Relaxed point defects in Sm4Pd2ZnCdO12 (P-1)

Each is one defect in a periodic cell, named by the atoms that it adds and removes. Nearby atoms may have rearranged, and its site needn't be the most stable one. Unless it was free, the lattice is the bulk crystal's, which may come from another functional.

O in place of one Zn atom (Cd4O49Pd8Sm16Zn3, charge -2), loosely relaxed in r2SCAN:
80
Lattice="-10.8663 -0.0115 0.0093 -5.432 -5.8143 -7.8065 5.44 -5.8477 7.8196" pbc="T T T"
Pd -10.884 -5.837 -7.749
O -6.371 -6.17 -6.301
O -11.531 -6.062 -5.828
Sm -13.913 -5.41 -5.63
Sm -8.451 -5.355 -5.64
O -5.518 -5.841 -5.193
O -9.155 -7.05 -4.27
O -3.556 -7.12 -4.183
O -9.883 -3.984 -4.246
O -4.327 -3.881 -4.213
Zn -10.937 -5.872 -3.81
O -11.856 -7.678 -3.52
O -6.517 -7.763 -3.428
O -12.627 -4.667 -3.411
O -7.326 -4.538 -3.372
Sm -5.542 -3.469 -2.079
O -8.897 -2.537 -2.057
Sm -10.944 -9.172 -2.026
O -3.3 -8.578 -2.002
O -8.777 -8.492 -2.023
Sm -7.865 -6.288 -2.026
Sm -2.726 -6.28 -1.952
Sm -11.021 -3.387 -2.02
O -3.382 -2.62 -2.031
Sm -5.513 -9.199 -1.929
O -10.151 -5.583 -1.877
O -4.882 -5.64 -1.836
O -0.987 -1.6 -0.81
O -1.539 -10.55 -0.717
O -0.908 -7.51 -0.559
O -7.018 -10.597 -0.476
O -1.625 -4.783 -0.489
O -6.351 -1.743 -0.51
O -6.319 -7.574 -0.417
O -7.089 -4.818 -0.397
Cd -8.178 -8.787 0.042
Pd -10.852 -5.831 0.025
Cd -8.215 -2.913 -0.004
Cd -2.639 -2.839 0.033
Cd -2.643 -8.79 0.064
Pd -5.421 -5.831 0.05
O -3.755 -6.873 0.429
O -4.468 -4.125 0.52
O -9.986 -9.998 0.578
O -4.484 -9.994 0.613
O -9.258 -6.913 0.558
O -9.974 -4.119 0.642
O -9.331 -1.078 0.582
O -3.828 -1.05 0.601
O -0.637 -6.113 1.926
Sm -2.826 -5.385 1.942
Sm -5.356 -8.282 2.015
Sm 0.129 -8.326 2.047
O -6.041 -6.071 1.955
Sm -8.241 -5.404 1.98
Sm -5.32 -2.487 1.993
O -7.506 -9.059 2.101
O -2.036 -9.068 2.116
O -7.488 -3.186 2.071
O -1.992 -3.196 2.091
Sm 0.179 -2.346 2.291
O -3.701 -6.978 3.388
O 1.747 -6.989 3.494
O -4.369 -4.049 3.465
O 1.124 -4.088 3.599
Pd -2.774 -8.705 3.938
Zn -5.355 -5.861 3.929
Zn 0.004 -5.828 3.882
Pd -2.707 -2.977 3.932
Pd -8.117 -8.727 3.955
Pd -8.056 -3 3.956
O -6.394 -7.661 4.244
O -1.073 -7.637 4.308
O -7.072 -4.764 4.275
O -1.675 -4.671 4.353
Sm 2.8 -6.233 5.726
Sm -2.473 -6.265 5.834
O -4.625 -5.53 5.845
O 0.581 -5.635 5.936
Pd -5.428 -5.858 7.654

O in place of one Zn atom (Cd4O49Pd8Sm16Zn3, charge -4), loosely relaxed in r2SCAN:
80
Lattice="-10.8663 -0.0115 0.0093 -5.432 -5.8143 -7.8065 5.44 -5.8477 7.8196" pbc="T T T"
O -11.621 -6.087 -5.933
O -5.951 -6.013 -5.938
Sm -13.9 -5.398 -5.754
Sm -8.133 -5.379 -5.834
O -3.584 -7.136 -4.445
O -4.305 -3.883 -4.42
O -9.094 -7.002 -4.341
O -9.902 -4.02 -4.268
Zn -10.84 -5.788 -3.935
O -6.526 -7.909 -3.657
O -7.29 -4.532 -3.669
O -11.878 -7.647 -3.529
O -12.596 -4.625 -3.483
O -5.786 -5.748 -2.949
Sm -5.58 -3.643 -2.349
Sm -7.75 -6.302 -2.187
Sm -5.56 -9.207 -2.068
O -8.72 -8.535 -2.054
O -3.411 -8.419 -2.102
Sm -2.569 -6.237 -2.096
O -8.822 -2.657 -2.06
O -3.428 -2.568 -2.138
Sm -10.911 -9.2 -1.962
O -10.184 -5.592 -1.971
Sm -10.967 -3.364 -1.955
O -4.186 -5.085 -1.226
O -6.329 -1.702 -0.683
O -6.995 -10.601 -0.607
O -6.211 -7.497 -0.632
O -0.957 -7.494 -0.574
O -1.533 -4.769 -0.572
O -6.977 -4.783 -0.516
O -0.973 -1.746 -0.441
O -1.695 -10.655 -0.333
Cd -2.803 -8.732 -0.07
Pd -10.81 -5.835 -0.067
Cd -2.977 -3.144 -0.087
Cd -8.015 -8.718 0.013
Cd -8.034 -2.913 0.007
Pd -5.439 -0.033 -0.018
Pd -5.374 -5.796 0.176
O -9.957 -9.93 0.425
O -9.183 -1.01 0.368
O -9.256 -6.973 0.477
O -9.916 -4.095 0.482
O -3.827 -1.103 0.527
O -4.502 -10.016 0.622
O -3.845 -6.942 0.731
O -4.52 -4.287 1.088
Sm 0.071 -8.303 1.939
O -6.332 -6.252 1.915
O -0.481 -6.039 1.877
Sm -8.427 -5.422 1.935
O -2.141 -8.917 1.991
O -2.11 -3.239 1.994
O -7.424 -9.099 2.052
Sm -5.282 -8.313 2.08
Sm -2.702 -5.505 2.102
O -7.406 -3.317 2.082
Sm -5.287 -2.423 2.113
Sm 0.051 -2.394 2.051
O 1.73 -7.024 3.411
O 1.084 -4.068 3.498
O -3.863 -6.769 3.554
O -4.575 -3.945 3.712
Zn -5.554 -5.752 3.804
Pd -8.113 -8.718 3.881
Pd -2.828 -8.682 3.852
Pd -8.097 -2.984 3.899
Pd -2.76 -3.029 3.871
Zn 0.071 -5.939 4.011
O -1.088 -7.591 4.166
O -1.733 -4.754 4.288
O -6.468 -7.645 4.377
O -7.159 -4.688 4.487
Sm -2.681 -6.301 5.811
Sm 2.921 -6.319 5.907
O -4.886 -5.632 5.896
O 0.732 -5.569 5.918
Pd -5.439 -5.871 7.804

O in place of one Zn atom (Cd4O49Pd8Sm16Zn3, charge -1, atomic moments summing to 0.9 μB), loosely relaxed in r2SCAN:
80
Lattice="-10.8663 -0.0115 0.0093 -5.432 -5.8143 -7.8065 5.44 -5.8477 7.8196" pbc="T T T"
Pd -10.885 -5.835 -7.769
O -6.331 -6.076 -6.192
O -11.49 -6.053 -5.833
Sm -8.552 -5.332 -5.654
Sm -13.819 -5.416 -5.644
O -5.525 -5.772 -5.123
O -9.157 -7.055 -4.284
O -3.596 -7.117 -4.22
O -9.891 -3.976 -4.25
O -4.33 -3.887 -4.215
Zn -10.935 -5.88 -3.781
O -6.49 -7.763 -3.477
O -11.88 -7.666 -3.524
O -12.63 -4.667 -3.417
O -7.314 -4.533 -3.386
Sm -5.538 -3.461 -2.079
O -8.9 -2.529 -2.062
Sm -10.948 -9.165 -2.03
O -3.308 -8.575 -2.012
O -8.766 -8.501 -2.038
Sm -7.844 -6.29 -2.048
Sm -2.759 -6.274 -1.957
Sm -11.025 -3.381 -2.011
O -3.377 -2.614 -2.04
Sm -5.52 -9.19 -1.928
O -10.143 -5.584 -1.879
O -4.921 -5.646 -1.845
O -1.519 -10.551 -0.678
O -0.979 -1.606 -0.742
O -0.904 -7.517 -0.559
O -7.039 -10.612 -0.464
O -1.628 -4.79 -0.498
O -6.358 -1.732 -0.523
O -6.331 -7.573 -0.417
O -7.11 -4.834 -0.383
Cd -8.186 -8.788 0.036
Pd -10.856 -5.842 0.015
Pd -5.43 -5.832 0.048
Cd -8.204 -2.912 -0.022
Cd -2.661 -2.856 0.019
Cd -2.646 -8.782 0.061
O -3.755 -6.864 0.412
O -4.488 -4.118 0.501
O -9.956 -10.03 0.633
O -4.504 -9.975 0.587
O -9.267 -6.923 0.557
O -9.972 -4.132 0.627
O -9.357 -1.107 0.648
O -3.82 -1.043 0.568
O -0.645 -6.101 1.919
Sm -2.841 -5.387 1.94
Sm -5.359 -8.265 2.013
Sm 0.135 -8.309 2.048
O -6.022 -6.062 1.965
Sm -8.211 -5.428 1.966
Sm -5.325 -2.499 1.995
O -2.032 -9.088 2.114
O -7.497 -9.045 2.098
O -7.5 -3.19 2.063
O -1.98 -3.186 2.069
Sm 0.213 -2.513 2.23
O -3.704 -6.976 3.396
O 1.752 -6.991 3.489
O -4.362 -4.054 3.474
O 1.14 -4.118 3.577
Pd -8.116 -8.723 3.948
Pd -2.77 -8.705 3.931
Zn -5.359 -5.857 3.94
Zn 0.013 -5.839 3.879
Pd -8.068 -2.997 3.946
Pd -2.696 -2.973 3.916
O -6.413 -7.647 4.273
O -1.071 -7.639 4.298
O -7.064 -4.733 4.303
O -1.66 -4.662 4.338
Sm 2.812 -6.225 5.748
Sm -2.466 -6.261 5.807
O 0.577 -5.628 5.926
O -4.645 -5.548 5.905
Pd -5.416 -5.861 7.707

O in place of one Zn atom (Cd4O49Pd8Sm16Zn3, charge -3, atomic moments summing to 0.9 μB), loosely relaxed in r2SCAN:
80
Lattice="-10.8663 -0.0115 0.0093 -5.432 -5.8143 -7.8065 5.44 -5.8477 7.8196" pbc="T T T"
O -5.95 -6.006 -5.951
O -11.595 -6.072 -5.925
Sm -13.889 -5.389 -5.768
Sm -8.132 -5.383 -5.849
O -3.551 -7.146 -4.48
O -9.103 -7.001 -4.368
O -4.33 -3.884 -4.42
O -9.897 -3.988 -4.264
Zn -10.829 -5.79 -3.937
O -6.55 -7.827 -3.644
O -7.352 -4.517 -3.634
O -11.863 -7.669 -3.539
O -12.599 -4.617 -3.504
O -5.508 -5.868 -2.794
Sm -5.587 -3.614 -2.342
Sm -7.759 -6.286 -2.167
Sm -2.585 -6.247 -2.151
Sm -5.556 -9.172 -2.065
O -8.75 -8.481 -2.069
O -3.399 -8.438 -2.11
O -8.814 -2.655 -2.06
O -3.454 -2.585 -2.123
Sm -10.924 -9.212 -1.984
O -10.168 -5.588 -1.967
Sm -10.979 -3.364 -1.963
O -4.267 -5.169 -1.257
O -6.319 -1.719 -0.663
O -7.005 -10.59 -0.568
O -6.239 -7.508 -0.568
O -0.955 -7.496 -0.594
O -1.565 -4.782 -0.596
O -6.973 -4.787 -0.53
O -0.973 -1.739 -0.451
O -1.684 -10.642 -0.358
Cd -2.785 -8.709 -0.062
Pd -10.829 -5.83 -0.068
Cd -2.904 -3.089 -0.073
Cd -8.064 -8.721 -0.006
Cd -8.049 -2.924 0.012
Pd -5.437 -0.024 -0.019
Pd -5.386 -5.802 0.205
O -9.963 -9.93 0.417
O -9.186 -1.013 0.362
O -9.257 -6.94 0.469
O -9.927 -4.099 0.484
O -3.815 -1.084 0.505
O -4.492 -10.008 0.597
O -3.859 -6.944 0.755
O -4.482 -4.256 1.016
Sm 0.077 -8.298 1.923
O -0.536 -6.045 1.87
O -7.477 -9.061 2.049
O -2.139 -8.926 2.012
Sm -5.327 -8.34 2.048
O -6.292 -6.231 1.974
Sm -8.402 -5.429 1.954
O -2.083 -3.226 2.008
Sm 0.079 -2.392 2.045
Sm -2.751 -5.477 2.125
O -7.393 -3.326 2.072
Sm -5.284 -2.435 2.095
O 1.694 -7.021 3.421
O 1.082 -4.06 3.488
O -3.808 -6.914 3.559
O -4.512 -4.026 3.656
Pd -8.141 -8.712 3.886
Pd -2.823 -8.684 3.869
Zn -5.532 -5.821 3.871
Pd -8.086 -2.997 3.887
Pd -2.758 -3.001 3.87
Zn 0.036 -5.9 3.965
O -1.119 -7.598 4.193
O -1.734 -4.716 4.315
O -6.496 -7.645 4.399
O -7.161 -4.704 4.48
Sm -2.638 -6.29 5.84
Sm 2.871 -6.306 5.902
O -4.853 -5.634 5.88
O 0.684 -5.56 5.897
Pd -5.438 -5.868 7.785

O in place of one Pd atom (Cd4O49Pd7Sm16Zn4, charge -2), loosely relaxed in r2SCAN:
80
Lattice="-10.8663 -0.0115 0.0093 -5.432 -5.8143 -7.8065 5.44 -5.8477 7.8196" pbc="T T T"
O -6.207 -6.124 -5.951
O -11.366 -6.043 -5.901
Sm -8.415 -5.388 -5.868
Sm -13.538 -5.256 -5.442
O -9.16 -7.071 -4.454
O -9.853 -3.984 -4.357
O -3.702 -7.035 -4.196
O -4.494 -4.187 -4.152
Zn -5.608 -5.771 -4.026
O -11.773 -7.878 -3.658
Zn -10.754 -6.103 -3.718
O -6.541 -7.57 -3.455
O -12.38 -5.113 -3.429
O -7.259 -4.62 -3.338
O -2.34 -2.726 -3.262
O -8.859 -8.453 -2.097
Sm -11.096 -3.497 -2.148
O -8.957 -2.565 -2.107
O -3.231 -2.497 -2.096
Sm -11.015 -9.26 -1.951
Sm -5.527 -9.144 -1.974
O -3.241 -8.662 -1.996
Sm -2.715 -6.317 -1.989
Sm -5.513 -3.409 -2.026
Sm -7.928 -6.283 -1.868
O -4.96 -5.666 -1.905
O -10.06 -5.542 -1.825
O -0.966 -7.426 -0.775
O -1.667 -10.761 -0.562
O -7.039 -10.57 -0.514
O -1.636 -4.775 -0.534
O -6.385 -1.751 -0.492
O -6.375 -7.549 -0.405
O -7.056 -4.742 -0.385
O -0.524 -1.937 -0.36
Cd -8.332 -2.886 -0.058
Cd -8.282 -8.871 0
Pd -0.004 -5.857 -0.002
Pd -5.423 -5.825 0.012
Cd -2.525 -2.78 0.037
Pd -10.846 -0.035 0.012
Cd -2.503 -8.739 0.124
O -3.775 -6.905 0.34
O -4.484 -9.939 0.412
O -10.242 -9.82 0.445
O -4.441 -4.083 0.355
O -3.817 -1.058 0.359
O -9.255 -6.924 0.513
O -9.148 -0.875 0.672
O -9.894 -4.287 0.752
O -0.795 -6.237 1.816
Sm -5.446 -8.368 1.887
Sm -2.904 -5.411 1.861
Sm -5.391 -2.505 1.898
O -7.553 -8.951 2.038
O -5.933 -6.058 1.98
Sm -8.185 -5.474 1.994
O -7.592 -3.173 2.015
Sm 0.234 -2.422 2
O -1.91 -9.137 2.143
O -1.939 -3.252 2.077
Sm 0.361 -8.323 2.288
O -3.741 -7.06 3.358
O -4.29 -4.072 3.363
O 1.525 -6.65 3.484
Zn -0.123 -5.636 3.661
O 0.984 -3.892 3.659
Pd -2.753 -8.763 3.908
Zn -5.275 -5.784 3.92
Pd -8.117 -2.967 3.911
Pd -2.707 -2.928 3.871
O -1.09 -7.693 4.345
O -7.084 -4.707 4.258
O -1.715 -4.611 4.359
O -6.707 -7.513 4.535
Sm 2.521 -6.018 5.632
Sm -2.462 -6.282 5.816
O 0.348 -5.624 5.837
O -4.693 -5.612 5.898
Pd -0.036 -5.851 7.786

O in place of one Pd atom (Cd4O49Pd7Sm16Zn4, charge -4), loosely relaxed in r2SCAN:
80
Lattice="-10.8663 -0.0115 0.0093 -5.432 -5.8143 -7.8065 5.44 -5.8477 7.8196" pbc="T T T"
O -6.28 -6.157 -5.98
O -11.444 -6.02 -5.929
Sm -8.447 -5.349 -5.769
Sm -13.611 -5.301 -5.426
O -9.177 -7.072 -4.372
O -9.82 -3.902 -4.387
O -3.743 -7.027 -4.204
O -4.573 -4.243 -4.189
Zn -5.659 -5.82 -4.018
O -11.781 -7.852 -3.674
Zn -10.779 -6.115 -3.658
O -12.371 -5.06 -3.471
O -6.545 -7.595 -3.431
O -7.368 -4.709 -3.417
O -2.635 -2.888 -2.58
Sm -11.141 -3.371 -2.276
O -8.92 -8.48 -2.107
O -8.895 -2.551 -2.13
Sm -11.108 -9.284 -1.978
Sm -5.421 -9.16 -1.951
O -3.186 -8.529 -2.015
Sm -2.732 -6.215 -1.969
Sm -5.716 -3.502 -2.005
Sm -7.991 -6.337 -1.855
O -4.987 -5.71 -1.931
O -10.083 -5.468 -1.846
O -3.766 -2.46 -1.747
O -0.975 -7.39 -0.79
O -1.696 -10.802 -0.699
O -6.942 -10.554 -0.611
O -1.655 -4.768 -0.454
O -0.626 -1.864 -0.492
O -6.394 -1.719 -0.538
O -6.409 -7.599 -0.404
O -7.104 -4.781 -0.377
Cd -8.315 -8.959 -0.067
Cd -8.345 -2.827 -0.072
Pd -5.44 -5.867 0
Pd -10.854 -5.84 -0.006
Cd -2.531 -8.783 0.104
Cd -2.57 -2.76 0.066
O -3.769 -6.901 0.327
O -10.307 -9.806 0.439
O -9.201 -6.89 0.413
O -4.486 -4.144 0.421
O -4.479 -9.937 0.506
O -3.888 -1.108 0.64
O -9.892 -4.238 0.738
O -9.21 -0.871 0.697
O -0.703 -6.219 1.836
Sm -2.828 -5.411 1.815
O -5.92 -6.056 1.907
Sm -8.155 -5.402 1.926
Sm -5.368 -2.502 1.933
O -7.779 -8.968 2.032
Sm -5.649 -8.355 2
O -7.6 -3.124 1.986
Sm 0.212 -2.416 1.992
O -1.845 -9.113 2.112
O -1.938 -3.241 2.091
Sm 0.444 -8.332 2.286
O -3.415 -6.912 3.433
O 1.63 -6.668 3.407
O -4.275 -4.112 3.383
O 0.994 -3.869 3.617
Zn -0.011 -5.667 3.751
Pd -2.686 -8.73 3.874
Zn -5.158 -5.867 3.918
Pd -8.123 -2.939 3.893
Pd -2.7 -2.945 3.895
O -6.17 -7.472 4.148
O -7.093 -4.661 4.179
O -0.988 -7.703 4.327
O -1.62 -4.584 4.374
Sm 2.842 -6.445 5.372
Sm -2.434 -6.268 5.745
O 0.644 -5.574 5.867
O -4.619 -5.541 5.966
Pd 0.028 -5.852 7.787
Pd 5.412 -5.849 7.801

O in place of one Pd atom (Cd4O49Pd7Sm16Zn4, charge -3, atomic moments summing to 0.9 μB), loosely relaxed in r2SCAN:
80
Lattice="-10.8663 -0.0115 0.0093 -5.432 -5.8143 -7.8065 5.44 -5.8477 7.8196" pbc="T T T"
O -6.281 -6.171 -5.986
O -11.453 -6.032 -5.923
Sm -8.438 -5.354 -5.787
Sm -13.637 -5.303 -5.455
O -9.177 -7.075 -4.389
O -9.826 -3.916 -4.371
O -3.745 -7.033 -4.211
O -4.586 -4.25 -4.186
Zn -5.661 -5.828 -4.019
O -11.795 -7.822 -3.655
Zn -10.789 -6.087 -3.704
O -12.389 -5.034 -3.471
O -6.54 -7.598 -3.428
O -7.349 -4.692 -3.395
O -2.598 -3.024 -2.822
Sm -11.088 -3.385 -2.234
O -8.899 -8.478 -2.102
O -8.88 -2.559 -2.113
Sm -11.078 -9.244 -1.965
O -3.205 -8.538 -2.005
Sm -2.727 -6.235 -1.972
Sm -5.718 -3.496 -2.016
Sm -5.438 -9.164 -1.945
Sm -7.984 -6.332 -1.854
O -4.983 -5.698 -1.919
O -10.09 -5.502 -1.861
O -3.591 -2.616 -1.927
O -0.977 -7.395 -0.762
O -1.693 -10.729 -0.66
O -6.951 -10.561 -0.6
O -0.733 -1.799 -0.591
O -1.645 -4.753 -0.489
O -6.378 -1.717 -0.549
O -6.394 -7.588 -0.394
O -7.1 -4.775 -0.378
Cd -8.296 -8.936 -0.058
Cd -8.308 -2.831 -0.052
Pd -5.437 -5.851 0.008
Pd -10.858 -5.836 -0.01
Cd -2.554 -8.749 0.13
Cd -2.578 -2.785 0.075
O -3.761 -6.872 0.324
O -9.213 -6.889 0.431
O -4.485 -4.115 0.398
O -4.492 -9.933 0.518
O -10.252 -9.839 0.482
O -3.869 -1.108 0.571
O -9.901 -4.217 0.706
O -9.237 -0.899 0.672
O -0.695 -6.205 1.841
Sm -2.828 -5.417 1.838
O -5.932 -6.052 1.929
Sm -8.173 -5.41 1.944
Sm -5.367 -2.502 1.935
O -7.768 -8.97 2.039
Sm -5.648 -8.354 2.01
O -7.593 -3.134 2.005
Sm 0.211 -2.429 2.005
O -1.849 -9.117 2.124
O -1.935 -3.25 2.093
Sm 0.447 -8.328 2.299
O -3.484 -6.941 3.427
O -4.279 -4.109 3.387
O 1.648 -6.67 3.462
O 1 -3.882 3.622
Zn -0.01 -5.679 3.76
Pd -2.693 -8.735 3.881
Zn -5.191 -5.863 3.921
Pd -8.126 -2.934 3.903
Pd -2.697 -2.947 3.894
O -6.254 -7.464 4.208
O -7.088 -4.651 4.223
O -1.005 -7.685 4.33
O -1.625 -4.599 4.376
Sm 2.867 -6.323 5.474
Sm -2.464 -6.261 5.756
O 0.667 -5.601 5.891
O -4.648 -5.533 5.956
Pd 0.025 -5.852 7.791
Pd 5.399 -5.841 7.796

Sm in place of one O atom (Cd4O47Pd8Sm17Zn4, charge +1), loosely relaxed in r2SCAN:
80
Lattice="-10.8663 -0.0115 0.0093 -5.432 -5.8143 -7.8065 5.44 -5.8477 7.8196" pbc="T T T"
Pd -5.359 -5.754 -7.696
O -6.2 -6.106 -5.908
O -11.338 -5.893 -5.875
Sm -8.275 -5.296 -5.881
Sm -13.618 -5.337 -5.781
O -9.05 -6.971 -4.445
O -3.848 -6.659 -4.401
O -9.772 -4.035 -4.306
O -4.394 -3.771 -4.186
Zn -5.467 -5.62 -4.046
Zn -10.805 -5.928 -3.882
O -11.869 -7.666 -3.713
O -6.453 -7.637 -3.571
O -12.592 -4.628 -3.574
O -7.161 -4.44 -3.484
Sm -2.859 -6.266 -2.29
O -3.417 -8.514 -2.167
O -8.782 -8.386 -2.17
Sm -10.96 -9.12 -2.096
Sm -7.885 -6.251 -2.093
O -4.992 -5.506 -2.107
Sm -5.454 -3.329 -2.052
O -3.28 -2.546 -2.052
O -9.019 -2.417 -2.086
Sm -5.561 -9.136 -2.019
O -10.199 -5.65 -1.998
Sm -11.109 -3.564 -2.039
O -0.832 -1.53 -0.854
O -1.05 -7.477 -0.763
O -1.775 -4.855 -0.632
O -6.464 -7.626 -0.547
O -6.311 -1.774 -0.407
O -7.012 -10.604 -0.339
O -1.574 -10.538 -0.299
O -7.366 -4.949 -0.332
Pd -10.981 -5.886 -0.159
Cd -8.285 -8.845 -0.108
Cd -2.73 -8.615 -0.069
Cd -8.182 -2.935 -0.038
Cd -2.648 -2.923 0.002
Pd -5.643 -5.944 0.134
O -9.478 -7.078 0.348
O -4.42 -9.997 0.37
O -10.146 -4.068 0.379
O -3.724 -1.023 0.394
O -9.203 -1.106 0.635
O -4.019 -6.969 0.724
O -4.606 -4.292 0.812
O -9.902 -10.035 0.864
Sm -8.782 -5.409 1.659
O -0.53 -6.074 1.816
Sm -5.324 -8.566 1.91
Sm -2.673 -5.463 1.944
Sm -5.266 -2.328 1.926
O -7.569 -8.866 1.999
O -1.947 -3.245 1.996
O -2.149 -8.875 2.057
Sm 0.07 -8.326 2.063
O -7.183 -3.723 2.093
Sm 0.221 -2.371 2.132
Sm -5.739 -5.415 2.881
O 1.809 -6.911 3.444
O 1.059 -4.145 3.416
O -3.853 -6.853 3.506
O -4.349 -3.892 3.51
Pd -8.058 -3.131 3.821
Pd -2.661 -2.883 3.822
Pd -8.099 -8.655 3.881
Pd -2.796 -8.626 3.909
Zn 0.03 -5.809 3.874
O -6.292 -7.758 4.01
O -1.075 -7.555 4.273
O -1.702 -4.615 4.308
O -6.587 -5.162 4.83
Zn -5.167 -6.709 5.276
Sm -2.293 -6.222 5.871
O 0.418 -5.638 5.855
Sm 2.676 -6.119 5.986
O -4.332 -5.306 6.287
Pd 0.037 -5.852 7.815

Sm in place of one O atom (Cd4O47Pd8Sm17Zn4, charge +3), loosely relaxed in r2SCAN:
80
Lattice="-10.8663 -0.0115 0.0093 -5.432 -5.8143 -7.8065 5.44 -5.8477 7.8196" pbc="T T T"
O -11.261 -6.076 -5.84
O -5.972 -5.724 -5.847
Sm -13.392 -5.363 -5.719
Sm -8.356 -5.423 -5.663
O -3.691 -6.982 -4.39
O -4.645 -3.435 -4.257
O -9.166 -7.118 -4.247
O -9.85 -4.106 -4.162
Zn -5.405 -5.688 -3.903
Pd -8.272 -2.944 -3.762
Zn -10.83 -5.985 -3.743
O -11.953 -7.772 -3.588
O -6.44 -7.67 -3.648
O -12.466 -4.927 -3.47
O -7.187 -4.644 -3.384
Sm -5.578 -9.264 -2.052
Sm -10.854 -9.165 -2.117
O -3.422 -8.551 -2.149
O -3.66 -2.22 -2.137
O -8.638 -8.604 -2.022
Sm -7.941 -6.341 -2.046
Sm -2.608 -6.336 -2.049
O -4.824 -5.589 -2.004
Sm -11.076 -3.486 -2.049
O -8.954 -2.629 -1.943
Sm -5.636 -3.429 -1.829
O -10.099 -5.677 -1.736
O -6.289 -7.573 -0.596
O -0.876 -7.625 -0.587
O -1.583 -4.832 -0.586
O -6.899 -10.63 -0.356
O -1.32 -10.353 -0.371
O -0.836 -1.708 -0.359
O -7.161 -4.957 -0.332
O -6.293 -1.782 -0.327
Cd -2.796 -8.779 -0.1
Pd -5.399 -5.897 -0.067
Cd -2.71 -3.007 -0.089
Pd -10.704 -11.616 0.042
Cd -8.267 -3.034 0.021
Cd -8.041 -8.646 0.124
Pd -0.031 -5.95 0.075
Pd -5.293 -0.061 0.051
O -3.733 -6.867 0.289
O -4.529 -4.157 0.444
O -9.607 -10.078 0.494
O -3.597 -1.058 0.498
O -9.097 -1.014 0.502
O -4.374 -10.074 0.622
O -10.07 -4.251 0.834
O -9.397 -7.023 0.92
Sm -0.204 -8.777 1.575
O -0.858 -6.386 1.933
O -5.791 -6.156 1.896
Sm -7.968 -5.476 1.919
Sm 0.196 -2.093 1.911
Sm -5.211 -8.457 2.035
Sm -3.133 -5.547 2.001
O -1.94 -3.354 2.033
O -7.46 -3.275 2.025
Sm -5.317 -2.513 1.968
O -2.373 -9.01 2.128
O -7.38 -8.96 2.174
Zn -0.482 -4.589 2.49
O -3.823 -7.134 3.519
O 1.124 -4.328 3.525
O -4.355 -4.112 3.521
Pd 2.631 -8.475 3.913
Pd -8.166 -3.036 3.856
Pd -2.661 -3.014 3.889
Zn -5.431 -5.968 4.015
Sm 0.463 -6.654 4.121
O -7.176 -4.757 4.319
O -1.638 -4.728 4.308
O -6.535 -7.561 4.503
O -1.329 -7.637 4.679
O -4.816 -5.61 5.921
Sm -2.615 -6.235 6.043
O 0.806 -5.552 6.018
Sm 3.119 -6.186 6.154

Sm in place of one O atom (Cd4O47Pd8Sm17Zn4, charge +5), loosely relaxed in r2SCAN:
80
Lattice="-10.8663 -0.0115 0.0093 -5.432 -5.8143 -7.8065 5.44 -5.8477 7.8196" pbc="T T T"
Pd -10.775 -5.847 -7.712
O -5.988 -5.686 -5.866
O -11.31 -6.12 -5.775
Sm -13.474 -5.408 -5.844
Sm -8.343 -5.445 -5.686
O -4.268 -3.996 -4.494
O -3.63 -6.976 -4.376
O -9.12 -7.148 -4.258
O -9.838 -4.137 -4.102
Zn -5.308 -5.62 -3.881
Zn -10.84 -5.957 -3.769
Pd -8.231 -2.971 -3.772
Pd -2.675 -3.008 -3.826
O -6.442 -7.617 -3.629
O -11.964 -7.719 -3.468
O -12.549 -4.701 -3.465
O -7.12 -4.631 -3.422
O -3.794 -2.151 -2.453
O -3.496 -8.506 -2.155
Sm -7.931 -6.311 -2.071
Sm -10.79 -9.174 -2.036
Sm -5.649 -9.19 -2.019
O -8.568 -8.592 -2.004
Sm -2.637 -6.345 -1.996
O -4.813 -5.534 -1.948
Sm -10.906 -3.453 -1.886
O -8.763 -2.688 -1.904
O -10.168 -5.762 -1.811
Sm -5.706 -3.378 -1.796
O -6.323 -7.518 -0.561
O -1.549 -4.858 -0.588
O -0.89 -7.699 -0.493
O -1.424 -10.402 -0.39
O -6.355 -1.689 -0.41
O -6.973 -10.629 -0.311
O -7.137 -4.908 -0.337
O -0.871 -1.734 -0.316
Cd -2.847 -8.809 -0.121
Cd -2.694 -3.035 -0.061
Pd -10.781 -11.608 0.015
Pd -0.02 -6.017 0.044
Pd -5.384 -5.869 -0.039
Cd -8.202 -2.929 0.129
Cd -8.039 -8.635 0.182
O -9.758 -9.969 0.281
O -3.712 -6.844 0.297
O -4.515 -4.125 0.457
O -3.65 -1.087 0.462
O -9.168 -0.985 0.471
O -10.038 -4.225 0.643
O -4.402 -10.084 0.695
O -9.391 -7.055 1.021
Sm -0.213 -8.796 1.676
O -0.854 -6.375 1.908
O -5.778 -6.164 1.943
Sm -7.92 -5.423 1.854
O -1.944 -3.35 2.04
Sm -5.244 -2.519 2.028
Sm 0.168 -2.027 1.999
O -2.423 -8.998 2.109
Sm -5.14 -8.458 2.099
Sm -3.13 -5.563 2.072
O -7.391 -3.24 2.082
O -7.3 -9.057 2.219
Zn -0.43 -4.541 2.154
O 1.031 -4.129 3.408
O -3.811 -7.128 3.62
O -4.337 -4.115 3.575
Pd -8.175 -2.999 3.873
Pd -2.625 -3.025 3.906
Zn -5.517 -5.985 4.024
Sm 0.356 -6.331 4.127
O -7.314 -4.852 4.275
O -1.598 -4.775 4.329
O -1.207 -7.724 4.48
O -6.578 -7.675 4.578
O -4.882 -5.674 5.899
Sm -2.646 -6.244 5.978
O 0.78 -5.483 6.09
Sm 3.069 -6.23 6.161
